Relaxed structures: I4/mmm In(101) on Pmmn Cu3Al(001)

9 cells of In(101) on 4 of Cu3Al(001), with [1-1-1] along [210]; the film is strained by +2.3% and −3.0% in the plane and +1.0% along its normal. The learned potential PET-MAD placed the film on the substrate, for up to three pairs of terminations. DFT then relaxed up to 6 Å on each side of the interface, with the rest of the substrate held and the rest of the film rigid, and the same atoms of each slab alone.

The interface (Al24Cu72In45), relaxed in r2SCAN+rVV10:
141
Lattice="8.3503 5.0961 0 -8.3503 5.0961 0 0 0 38.4" pbc="T T F"
Cu -6.265 3.83 6.891
Cu -2.09 3.83 6.891
Cu 2.086 3.83 6.891
Cu 6.261 3.83 6.891
Cu -6.264 6.36 6.892
Cu -2.089 6.36 6.892
Cu 2.086 6.36 6.892
Cu 6.261 6.36 6.892
Al -4.176 2.549 7.413
Al -0.001 2.549 7.413
Al 4.174 2.549 7.413
Al -0.001 7.645 7.413
Cu -4.175 5.094 7.493
Cu 0 5.094 7.493
Cu 4.175 5.094 7.493
Cu 0 10.19 7.493
Cu -2.087 2.547 9.049
Cu 2.088 2.547 9.049
Al -6.261 5.096 9.034
Al -2.086 5.096 9.034
Al 2.089 5.096 9.034
Al 6.265 5.096 9.034
Cu -2.088 7.643 9.049
Cu 2.088 7.643 9.049
Cu 0 1.281 9.74
Cu -4.176 3.815 9.741
Cu -0.001 3.815 9.741
Cu 4.175 3.815 9.741
Cu -4.175 6.377 9.74
Cu 0 6.377 9.74
Cu 4.175 6.377 9.74
Cu -0.001 8.911 9.741
Cu -2.087 1.276 11.22
Cu 2.088 1.276 11.22
Cu -2.088 3.819 11.218
Cu 2.088 3.819 11.218
Cu -2.088 6.372 11.22
Cu 2.088 6.372 11.22
Cu -2.088 8.915 11.218
Cu 2.088 8.915 11.218
Cu 0 0 11.949
Cu -4.175 5.096 11.949
Cu 0 5.096 11.949
Cu 4.175 5.096 11.949
Al -4.175 2.548 11.961
Al 0 2.548 11.961
Al 4.175 2.548 11.961
Al 0 7.644 11.961
Cu -2.088 2.548 13.427
Cu 2.088 2.548 13.427
Al -6.263 5.096 13.415
Al -2.088 5.096 13.415
Al 2.088 5.096 13.415
Al 6.263 5.096 13.415
Cu -2.088 7.644 13.427
Cu 2.088 7.644 13.427
Cu -0.006 1.268 14.186
Cu -4.18 3.821 14.199
Cu -0.005 3.828 14.186
Cu 4.178 3.827 14.185
Cu -4.172 6.365 14.185
Cu 0.004 6.371 14.198
Cu 4.17 6.371 14.199
Cu 0.004 8.918 14.198
Cu -2.096 3.819 15.646
Cu 2.086 3.826 15.632
Cu -6.264 6.366 15.631
Cu -2.085 6.371 15.645
Cu 6.254 6.372 15.645
Cu -2.085 8.916 15.645
Cu 2.085 6.381 15.662
Cu 2.085 8.905 15.662
Al -0.001 2.547 16.404
Al 4.167 2.547 16.404
Cu -4.162 5.095 16.41
Cu -0.018 5.095 16.408
Cu 4.186 5.096 16.41
Cu 8.33 5.096 16.408
Al 0.034 7.644 16.453
Al 4.138 7.644 16.458
Cu -2.101 2.546 17.81
Cu 2.08 2.548 17.833
Al -6.266 5.114 17.828
Al 2.083 5.079 17.834
Cu -2.082 7.643 17.802
Al -2.092 5.093 17.906
Al 6.257 5.096 17.906
Cu 2.087 7.646 18.013
Cu 4.174 3.796 18.65
Cu -0.008 1.295 18.655
Cu -4.164 3.84 18.707
Cu -0.009 3.798 18.651
Cu 4.186 6.35 18.705
Cu -4.176 6.393 18.654
Cu -0.021 6.352 18.693
Cu -0.021 8.934 18.694
In -2.281 2.549 20.377
In 2.097 2.557 20.391
In -1.915 7.642 20.37
In -6.28 4.033 20.506
In 2.076 6.22 20.503
In -0.516 4.879 21.044
In 4.66 4.861 21.05
In -3.659 5.319 21.048
In 7.797 5.305 21.039
In 1.933 4.197 23.172
In -6.406 6.014 23.165
In 1.968 7.658 23.328
In -0.875 2.566 23.449
In -3.632 7.675 23.583
In -3.643 4.257 23.799
In 4.687 5.999 23.787
In -0.794 6.06 23.767
In -0.772 9.316 23.79
In -1.493 0.912 26.356
In -4.276 2.611 26.356
In 1.291 2.611 26.356
In -7.06 4.31 26.356
In -1.493 4.309 26.356
In 4.074 4.309 26.356
In -4.276 6.008 26.356
In 1.291 6.008 26.356
In -1.493 7.707 26.356
In 0.376 0.926 29.015
In -2.407 2.624 29.015
In 3.16 2.624 29.015
In -5.19 4.323 29.015
In 0.376 4.323 29.015
In 5.943 4.323 29.015
In -2.407 6.022 29.015
In 3.16 6.022 29.015
In 0.376 7.721 29.015
In -0.523 2.652 31.734
In -3.306 4.351 31.734
In 2.261 4.351 31.734
In -6.09 6.049 31.734
In -0.523 6.049 31.734
In 5.044 6.049 31.734
In -3.306 7.748 31.734
In 2.261 7.748 31.734
In -0.523 9.447 31.734

The strained slab of I4/mmm In(101) alone (In45), relaxed in r2SCAN+rVV10:
45
Lattice="8.3503 5.0961 0 -8.3503 5.0961 0 0 0 24" pbc="T T F"
In -0.413 0.869 6.51
In -3.198 2.566 6.507
In 2.369 2.571 6.508
In -5.979 4.268 6.51
In -0.417 4.267 6.506
In 5.152 4.268 6.508
In -3.197 5.968 6.508
In 2.367 5.965 6.505
In -0.413 7.666 6.508
In -0.889 2.593 9.259
In -3.675 4.289 9.259
In 1.894 4.293 9.258
In -6.455 5.991 9.26
In -0.892 5.988 9.258
In 4.679 5.988 9.259
In -3.672 7.689 9.259
In 1.894 7.685 9.259
In -0.887 9.386 9.26
In 0.976 2.635 11.985
In -1.807 4.334 11.985
In 3.76 4.334 11.985
In -4.591 6.032 11.985
In 0.976 6.032 11.985
In 6.543 6.032 11.985
In -1.807 7.731 11.985
In 3.76 7.731 11.985
In 0.976 9.43 11.985
In 0.062 0.95 14.645
In -2.721 2.649 14.645
In 2.845 2.649 14.645
In -5.505 4.347 14.645
In 0.062 4.347 14.645
In 5.629 4.347 14.645
In -2.721 6.046 14.645
In 2.845 6.046 14.645
In 0.062 7.745 14.645
In -0.837 2.676 17.364
In -3.62 4.375 17.364
In 1.946 4.375 17.364
In -6.404 6.073 17.364
In -0.837 6.073 17.364
In 4.73 6.073 17.364
In -3.62 7.772 17.364
In 1.946 7.772 17.364
In -0.837 9.471 17.364

The interface (Al24Cu72In45), relaxed in r2SCAN+rVV10:
141
Lattice="8.3503 5.0961 0 -8.3503 5.0961 0 0 0 38.4" pbc="T T F"
Cu -2.086 2.546 6.828
Cu 2.089 2.546 6.828
Al -6.263 5.094 6.782
Al -2.088 5.094 6.782
Al 2.087 5.094 6.782
Al 6.262 5.094 6.782
Cu -2.086 7.641 6.828
Cu 2.089 7.641 6.828
Cu 0 1.275 7.428
Cu -4.174 3.814 7.428
Cu 0.001 3.814 7.428
Cu 4.176 3.814 7.428
Cu -4.175 6.371 7.428
Cu 0 6.371 7.428
Cu 4.176 6.371 7.428
Cu 0.001 8.91 7.428
Cu 2.086 1.273 8.974
Cu -2.087 3.821 8.974
Cu 2.088 3.821 8.974
Cu -2.089 6.369 8.974
Cu 2.086 6.369 8.974
Cu 6.261 6.369 8.974
Cu -2.087 8.917 8.974
Cu 2.088 8.917 8.974
Al -4.176 2.548 9.683
Al -0.001 2.548 9.683
Al 4.175 2.548 9.683
Cu -4.176 5.095 9.66
Cu 0 5.095 9.66
Cu 4.175 5.095 9.66
Al 0 7.644 9.683
Cu 0 10.191 9.66
Cu -2.087 2.546 11.165
Cu 2.088 2.546 11.165
Al -6.263 5.096 11.168
Al -2.088 5.096 11.168
Al 2.087 5.096 11.168
Al 6.263 5.096 11.168
Cu -2.087 7.643 11.165
Cu 2.088 7.643 11.165
Cu 0 1.27 11.899
Cu -4.175 3.826 11.899
Cu 0 3.826 11.899
Cu 4.175 3.826 11.899
Cu -4.175 6.366 11.899
Cu 0 6.366 11.899
Cu 4.175 6.366 11.899
Cu 0 8.922 11.899
Cu -2.088 1.278 13.349
Cu 2.088 1.278 13.349
Cu -2.088 3.818 13.349
Cu 2.088 3.818 13.349
Cu -2.088 6.374 13.349
Cu 2.088 6.374 13.349
Cu -2.088 8.914 13.349
Cu 2.088 8.914 13.349
Al -4.17 2.545 14.124
Al -0.005 2.544 14.124
Al 4.171 2.546 14.111
Cu -8.349 5.094 14.102
Cu -4.172 5.095 14.106
Cu -0.003 5.095 14.105
Cu 4.173 5.095 14.103
Al 0.003 7.642 14.112
Cu -2.089 2.563 15.626
Cu 2.084 2.57 15.603
Al -6.261 5.116 15.564
Al -2.086 5.098 15.579
Al 2.084 5.115 15.566
Al 6.263 5.115 15.563
Cu -2.088 7.658 15.589
Cu 2.093 7.664 15.608
Cu -4.165 6.364 16.343
Cu -0.009 6.364 16.34
Cu -0.018 1.256 16.354
Cu -4.176 3.849 16.358
Cu 0.002 3.849 16.357
Cu 4.155 3.85 16.356
Cu 4.193 6.353 16.355
Cu 0.018 8.946 16.351
Cu 2.081 1.306 17.74
Cu 6.263 3.845 17.74
Cu 2.094 6.398 17.744
Cu -2.085 1.286 17.832
Cu -6.259 3.87 17.826
Cu -2.088 3.856 17.837
Cu 2.083 3.869 17.831
Cu -2.088 6.399 17.789
Al -4.187 2.559 18.5
Al 0.009 2.558 18.502
Al 4.169 2.554 18.516
Al 0.009 7.648 18.507
Cu -4.184 5.126 18.626
Cu 0.006 5.128 18.623
Cu 0.014 0.009 18.673
Cu 4.166 5.109 18.673
In -6.237 6.326 20.337
In 2.058 6.31 20.345
In 6.272 3.902 20.359
In -2.088 5.835 20.358
In -2.09 1.807 20.46
In 3.352 3.795 21.042
In 0.855 8.885 21.027
In -4.327 3.86 21.083
In 0.165 3.866 21.067
In -2.155 7.665 23.162
In 6.239 5.882 23.349
In -5.08 6.072 23.404
In -2.152 4.492 23.473
In 0.752 6.011 23.506
In 3.554 7.578 23.735
In 0.489 2.534 23.754
In 3.544 4.231 23.912
In 0.638 9.285 23.892
In 0.069 0.773 26.396
In -2.714 2.472 26.396
In 2.853 2.472 26.396
In -5.497 4.171 26.396
In 0.069 4.171 26.396
In 5.636 4.171 26.396
In -2.714 5.87 26.396
In 2.853 5.87 26.396
In 0.069 7.568 26.396
In -0.845 2.486 29.055
In -3.628 4.184 29.055
In 1.939 4.184 29.055
In -6.412 5.883 29.055
In -0.845 5.883 29.055
In 4.722 5.883 29.055
In -3.628 7.582 29.055
In 1.939 7.582 29.055
In -0.845 9.281 29.055
In 1.04 2.513 31.774
In -1.744 4.212 31.774
In 3.823 4.212 31.774
In -4.527 5.911 31.774
In 1.039 5.911 31.774
In 6.606 5.911 31.774
In -1.744 7.609 31.774
In 3.823 7.609 31.774
In 1.039 9.308 31.774
